Relaxed surfaces of YZrSn (P4/nmm)

Miller indices refer to the conventional cell with roughly a = 4.3 Å, c = 8.2 Å. A slab's termination, or an adsorbate's site, needn't be the most stable one. Unless it was free, the lattice is the bulk crystal's, which may come from another functional.

A (001) slab (4 Sn, 4 Y and 4 Zr atoms), relaxed in PBEsol:
12
Lattice="4.3146 0 0 0 4.3146 0 0 0 29.0271" pbc="T T F"
Y 1.079 1.079 7.762
Sn 3.236 3.236 8.226
Zr 3.236 1.079 10.429
Zr 1.079 3.236 10.429
Sn 1.079 1.079 12.607
Y 3.236 3.236 13.238
Y 1.079 1.079 15.79
Sn 3.236 3.236 16.42
Zr 3.236 1.079 18.598
Zr 1.079 3.236 18.598
Sn 1.079 1.079 20.801
Y 3.236 3.236 21.265

A (111) slab (10 Sn, 10 Y and 10 Zr atoms), relaxed in PBEsol:
30
Lattice="6.1017 0 0 3.0508 8.7027 0 0 0 28.0635" pbc="T T F"
Sn 6.102 0.39 7.596
Y 3.051 0.997 7.989
Zr 4.611 6.631 8.428
Zr 7.592 6.631 8.428
Y 6.102 3.415 8.79
Sn 3.051 4.068 8.832
Sn 6.102 8.071 10.58
Y 3.051 8.641 10.733
Zr 4.582 5.497 11.207
Zr 7.621 5.497 11.207
Y 3.051 2.371 11.586
Sn 6.102 2.934 11.822
Sn 3.051 6.986 13.387
Y 6.102 7.577 13.633
Zr 4.576 4.425 14.032
Zr 7.628 4.425 14.032
Y 6.102 1.273 14.431
Sn 3.051 1.863 14.676
Sn 6.102 5.916 16.242
Y 3.051 6.478 16.477
Zr 1.519 3.353 16.856
Zr 4.582 3.353 16.856
Y 3.051 0.208 17.33
Sn 6.102 0.778 17.484
Sn 3.051 4.781 19.231
Y 6.102 5.434 19.273
Zr 1.49 2.218 19.636
Zr 4.611 2.218 19.636
Y 3.051 7.852 20.075
Sn 6.102 8.459 20.467

A (100) slab (8 Sn, 8 Y and 8 Zr atoms), relaxed in PBEsol:
24
Lattice="4.3146 0 0 0 8.1504 0 0 0 30.4009" pbc="T T F"
Sn 1.079 2.178 7.656
Y 1.079 5.424 7.716
Zr 3.236 0.135 7.769
Y 3.236 2.827 9.798
Sn 3.236 6.019 9.781
Zr 1.079 0.022 9.865
Zr 3.236 0.014 11.993
Sn 1.079 2.2 11.996
Y 1.079 5.378 11.956
Zr 1.079 0.004 14.126
Y 3.236 2.805 14.138
Sn 3.236 5.981 14.111
Sn 1.079 2.17 16.29
Y 1.079 5.346 16.263
Zr 3.236 8.147 16.275
Y 3.236 2.773 18.445
Sn 3.236 5.951 18.405
Zr 1.079 8.136 18.408
Zr 3.236 8.128 20.536
Sn 1.079 2.131 20.62
Y 1.079 5.324 20.603
Zr 1.079 8.015 22.632
Y 3.236 2.726 22.685
Sn 3.236 5.972 22.744

A (211) slab (12 Sn, 12 Y and 12 Zr atoms), relaxed in PBEsol:
36
Lattice="9.2219 0 0 4.0372 8.7623 0 0 0 26.2199" pbc="T T F"
Y 5.987 7.354 7.919
Zr 11.688 6.851 8.328
Sn 2.384 1.561 8.377
Sn 8.818 6.09 8.395
Zr 8.789 0.702 8.984
Y 5.243 0.242 9.224
Y 3.949 4.013 9.515
Zr 9.761 3.541 9.689
Sn 6.873 2.721 10.089
Sn 4.45 6.942 10.479
Zr 10.7 6.177 10.886
Y 7.26 5.663 11.089
Y 1.98 0.694 11.4
Zr 7.706 0.159 11.739
Sn 2.421 3.651 12.162
Sn 8.814 8.161 12.167
Zr 8.727 2.909 12.578
Y 5.266 2.408 12.794
Y 3.956 6.09 13.426
Zr 9.717 5.589 13.642
Sn 0.408 0.337 14.053
Sn 6.801 4.847 14.058
Zr 10.738 8.339 14.481
Y 7.242 7.803 14.82
Y 1.962 2.835 15.131
Zr 7.744 2.321 15.334
Sn 4.772 1.556 15.741
Sn 11.571 5.777 16.131
Zr 8.683 4.957 16.531
Y 5.273 4.485 16.705
Y 3.979 8.256 16.996
Zr 9.655 7.796 17.236
Sn 9.626 2.408 17.825
Sn 6.838 6.937 17.843
Zr 6.756 1.647 17.892
Y 3.235 1.144 18.301

A (112) slab (10 Sn, 10 Y and 10 Zr atoms), relaxed in PBEsol:
30
Lattice="6.1017 0 0 0 10.1813 0 0 0 25.969" pbc="T T F"
Y 0 1.751 7.768
Sn 3.051 2.198 7.979
Sn 3.051 7.319 8.055
Zr 1.482 4.73 8.257
Zr 4.62 4.73 8.257
Y 0 7.751 8.644
Y 3.051 9.874 9.946
Sn 0 0.214 10.418
Zr 1.519 2.851 10.605
Zr 4.583 2.851 10.605
Sn 0 5.5 10.726
Y 3.051 6.02 10.995
Y 0 8.098 12.476
Sn 3.051 8.583 12.852
Zr 1.523 1.039 12.984
Zr 4.579 1.039 12.984
Sn 3.051 3.677 13.117
Y 0 4.162 13.493
Y 3.051 6.24 14.974
Sn 0 6.76 15.243
Zr 1.519 9.41 15.364
Zr 4.583 9.41 15.364
Sn 0 1.865 15.551
Y 3.051 2.387 16.023
Y 0 4.51 17.325
Zr 1.482 7.53 17.712
Zr 4.62 7.53 17.712
Sn 3.051 4.941 17.914
Sn 3.051 10.062 17.99
Y 0 0.328 18.201

A (110) slab (10 Sn, 10 Y and 10 Zr atoms), relaxed in PBEsol with the first 12 atoms held:
30
Lattice="6.1017 0 0 0 8.1504 0 0 0 29.0288" pbc="T T F"
Sn 3.051 2.172 12.226
Y 0 2.788 12.226
Y 3.051 5.362 12.226
Sn 0 5.979 12.226
Zr 1.525 0 13.752
Zr 4.576 0 13.752
Sn 0 2.172 15.277
Y 3.051 2.788 15.277
Y 0 5.362 15.277
Sn 3.051 5.979 15.277
Zr 1.525 0 16.803
Zr 4.576 0 16.803
Zr 1.525 0 7.905
Zr 4.576 0 7.905
Sn 0 2.227 9.097
Sn 3.051 5.923 9.097
Y 3.051 2.73 9.211
Y 0 5.42 9.211
Zr 1.525 0 10.767
Zr 4.576 0 10.767
Y 0 2.792 18.336
Y 3.051 5.358 18.336
Sn 3.051 2.129 18.363
Sn 0 6.021 18.363
Zr 1.525 0 19.938
Zr 4.576 0 19.938
Y 3.051 2.89 21.313
Y 0 5.261 21.313
Sn 0 2.117 21.441
Sn 3.051 6.034 21.441

A (113) slab (12 Sn, 12 Y and 12 Zr atoms), relaxed in PBEsol:
36
Lattice="6.1017 0 0 3.0508 12.2555 0 0 0 27.5805" pbc="T T F"
Y 6.102 0.328 7.866
Sn 3.051 0.714 8.104
Zr 1.481 3.151 8.876
Zr 4.62 3.151 8.876
Sn 3.051 5.725 9.186
Y 6.102 10.262 9.732
Y 6.102 6.019 9.855
Sn 3.051 10.562 10.136
Zr 1.519 0.849 10.834
Zr 4.583 0.849 10.834
Sn 6.102 3.415 11.45
Y 3.051 7.818 11.565
Y 3.051 3.86 11.811
Sn 6.102 8.272 12.107
Zr 4.574 10.831 12.799
Zr 7.629 10.831 12.799
Sn 3.051 1.148 13.447
Y 6.102 5.599 13.678
Y 6.102 1.548 13.902
Sn 3.051 6 14.134
Zr 4.579 8.571 14.781
Zr 7.625 8.571 14.781
Sn 3.051 11.131 15.473
Y 3.051 3.287 15.769
Y 6.102 11.585 16.015
Sn 6.102 3.732 16.13
Zr 4.583 6.298 16.747
Zr 7.621 6.298 16.747
Sn 6.102 8.841 17.444
Y 6.102 1.128 17.726
Y 3.051 9.14 17.848
Sn 3.051 1.423 18.394
Zr 1.481 3.996 18.704
Zr 4.62 3.996 18.704
Sn 3.051 6.433 19.476
Y 6.102 6.819 19.715

A (110) slab (20 Sn, 20 Y and 20 Zr atoms), relaxed in PBEsol:
60
Lattice="6.1017 0 0 0 16.3008 0 0 0 30.5542" pbc="T T F"
Zr 1.525 0 7.943
Zr 4.576 0 7.943
Sn 0 2.243 9.095
Sn 3.051 6.047 9.138
Sn 0 10.253 9.138
Sn 3.051 14.058 9.095
Y 3.051 2.811 9.205
Y 0 13.49 9.205
Y 0 5.391 9.251
Y 3.051 10.91 9.251
Zr 1.525 8.15 10.664
Zr 4.576 8.15 10.664
Zr 1.525 0 10.767
Zr 4.576 0 10.767
Sn 3.051 2.207 12.217
Y 0 2.851 12.207
Y 3.051 5.389 12.246
Sn 0 6.036 12.234
Sn 3.051 10.265 12.234
Y 0 10.912 12.246
Y 3.051 13.45 12.207
Sn 0 14.094 12.217
Zr 1.525 0 13.692
Zr 4.576 0 13.692
Zr 1.525 8.15 13.818
Zr 4.576 8.15 13.818
Sn 0 2.173 15.233
Sn 3.051 14.127 15.233
Y 3.051 2.802 15.264
Y 0 5.349 15.29
Sn 3.051 5.977 15.321
Sn 0 10.324 15.321
Y 3.051 10.952 15.29
Y 0 13.499 15.264
Zr 1.525 0 16.736
Zr 4.576 0 16.736
Zr 1.525 8.15 16.862
Zr 4.576 8.15 16.862
Sn 3.051 2.114 18.32
Y 0 2.762 18.308
Y 3.051 5.3 18.347
Sn 0 5.943 18.337
Sn 3.051 10.357 18.337
Y 0 11.001 18.347
Y 3.051 13.539 18.308
Sn 0 14.186 18.32
Zr 1.525 8.15 19.787
Zr 4.576 8.15 19.787
Zr 1.525 0 19.891
Zr 4.576 0 19.891
Y 3.051 2.759 21.303
Y 0 5.339 21.349
Y 3.051 10.962 21.349
Y 0 13.541 21.303
Sn 0 2.103 21.416
Sn 3.051 14.198 21.416
Sn 3.051 5.908 21.459
Sn 0 10.393 21.459
Zr 1.525 8.15 22.611
Zr 4.576 8.15 22.611

A (311) slab (16 Sn, 16 Y and 16 Zr atoms), relaxed in PBEsol:
48
Lattice="9.2219 0 0 -3.1662 12.2262 0 0 0 26.4902" pbc="T T F"
Y -1.205 10.404 7.966
Sn 1.658 9.101 8.278
Zr 4.508 9.926 8.301
Sn 2.409 1.08 8.79
Y 5.949 7.015 9.112
Zr 8.825 0.174 9.285
Zr 2.39 6.418 9.312
Sn -0.45 5.588 9.491
Y 2.094 11.906 9.475
Y 3.974 3.339 10.256
Zr 0.559 2.904 10.366
Sn 6.468 9.714 10.462
Sn 6.897 2.02 10.657
Zr 3.526 8.876 10.766
Y 0.038 8.312 10.857
Sn 4.403 6.111 11.582
Y -1.162 12.056 11.673
Zr 1.457 5.34 11.896
Zr 4.532 11.488 11.941
Y 7.251 4.797 12.074
Sn 1.603 10.632 12.27
Sn 2.434 2.644 12.813
Zr -0.474 1.837 13.129
Y 5.952 8.358 13.206
Y 5.289 1.3 13.284
Zr 2.492 7.821 13.361
Sn -0.416 7.014 13.677
Sn -2.75 11.252 14.22
Y 3.99 4.861 14.416
Zr 3.542 10.397 14.55
Zr 0.562 4.318 14.594
Y 0.014 9.828 14.818
Sn 6.837 3.547 14.908
Y 1.981 1.346 15.633
Zr 7.715 0.782 15.724
Sn 4.344 7.638 15.833
Sn 1.606 12.171 16.029
Zr 1.46 6.754 16.125
Y 7.267 6.319 16.235
Sn 2.468 4.07 17
Y 5.98 9.978 17.015
Zr -0.371 3.24 17.179
Zr 2.415 9.484 17.205
Y 5.292 2.643 17.378
Sn -0.39 8.578 17.7
Sn 0.36 0.557 18.213
Zr 3.567 11.959 18.189
Y 0.057 11.48 18.525

A (311) slab (16 Sn, 16 Y and 16 Zr atoms), relaxed in PBEsol:
48
Lattice="9.2219 0 0 -3.1662 12.2262 0 0 0 25.3481" pbc="T T F"
Sn 6.449 9.841 7.703
Y 3.981 3.276 8.025
Zr 3.694 8.83 8.185
Sn 6.855 2.038 8.282
Zr 0.495 2.859 8.327
Y -0.02 8.381 8.293
Sn 4.5 6.116 8.953
Y -1.198 12.088 9.123
Zr 4.622 11.573 9.205
Zr 1.619 5.378 9.356
Sn 1.693 10.677 9.372
Y 7.316 4.778 9.544
Sn 2.431 2.583 10.519
Y 6.007 8.413 10.474
Zr 2.516 7.869 10.633
Zr 8.696 1.732 10.79
Y 5.255 1.198 10.882
Sn -0.389 7.029 10.963
Sn -2.766 11.26 11.681
Y 4.017 4.892 11.797
Zr 3.539 10.459 11.89
Zr 0.503 4.306 12.044
Y 0.085 9.929 12.046
Sn 6.814 3.475 12.337
Sn 4.427 7.705 13.012
Y 1.933 1.251 13.302
Zr 1.516 6.875 13.304
Zr 7.701 0.722 13.458
Y 7.224 6.289 13.551
Sn 1.619 12.147 13.667
Sn 2.408 4.151 14.386
Y 5.986 9.983 14.466
Zr 2.545 9.449 14.558
Zr -0.497 3.312 14.715
Sn -0.413 8.598 14.829
Y 5.233 2.767 14.874
Y 3.925 6.403 15.804
Sn 0.326 0.504 15.976
Zr 0.4 5.802 15.992
Zr 3.452 11.834 16.143
Y 0.051 11.319 16.225
Sn 6.74 5.065 16.395
Zr 1.524 8.322 17.021
Y 2.038 2.8 17.055
Sn 4.386 9.143 17.067
Zr 7.546 2.35 17.163
Y -1.962 7.905 17.323
Sn 4.791 1.34 17.645

A (321) slab (18 Sn, 18 Y and 18 Zr atoms), relaxed in PBEsol:
54
Lattice="10.1813 0 0 1.0394 12.5867 0 0 0 25.7374" pbc="T T F"
Y 8.957 11.22 7.866
Sn 1.212 9.399 8.076
Sn 6.454 9.352 8.098
Zr 7.459 4.321 8.293
Zr 9.251 1.824 8.631
Y 8.867 7.534 8.714
Y 2.473 6.655 8.867
Zr 1.807 12.191 9.105
Sn 10.169 4.719 9.174
Sn 4.736 4.573 9.329
Zr 3.85 9.784 9.477
Y 2.239 2.71 9.838
Y 6.12 1.86 10.035
Zr 5.664 7.368 10.11
Sn 4.548 12.561 10.363
Sn 9.411 12.411 10.628
Zr 7.457 5.054 10.922
Y 6.878 10.556 11.019
Y 10.838 9.693 11.173
Zr 9.269 2.662 11.423
Sn 3.039 7.738 11.629
Sn 8.259 7.86 11.686
Zr 0.885 0.302 12.021
Y 10.659 5.882 12.073
Y 4.28 4.991 12.438
Zr 3.776 10.519 12.551
Sn 1.748 3.14 12.838
Sn 6.605 2.927 12.9
Zr 5.617 8.134 13.187
Y 4.073 1.076 13.299
Y 7.876 0.185 13.665
Zr 7.468 5.765 13.716
Sn 1.133 10.794 14.052
Sn 6.353 10.916 14.108
Zr 9.265 3.405 14.314
Y 8.736 8.96 14.564
Y 2.514 8.097 14.719
Zr 0.896 1.013 14.815
Sn 10.163 6.243 15.109
Sn 4.844 6.092 15.374
Zr 3.729 11.285 15.627
Y 2.233 4.207 15.702
Y 6.113 3.357 15.899
Zr 5.542 8.87 16.26
Sn 3.617 1.494 16.409
Sn 8.365 1.348 16.563
Zr 7.586 6.462 16.632
Y 6.92 11.999 16.87
Y 10.707 11.12 17.023
Zr 9.283 4.243 17.106
Zr 0.894 1.746 17.444
Sn 2.938 9.302 17.64
Sn 8.18 9.254 17.661
Y 10.617 7.433 17.872
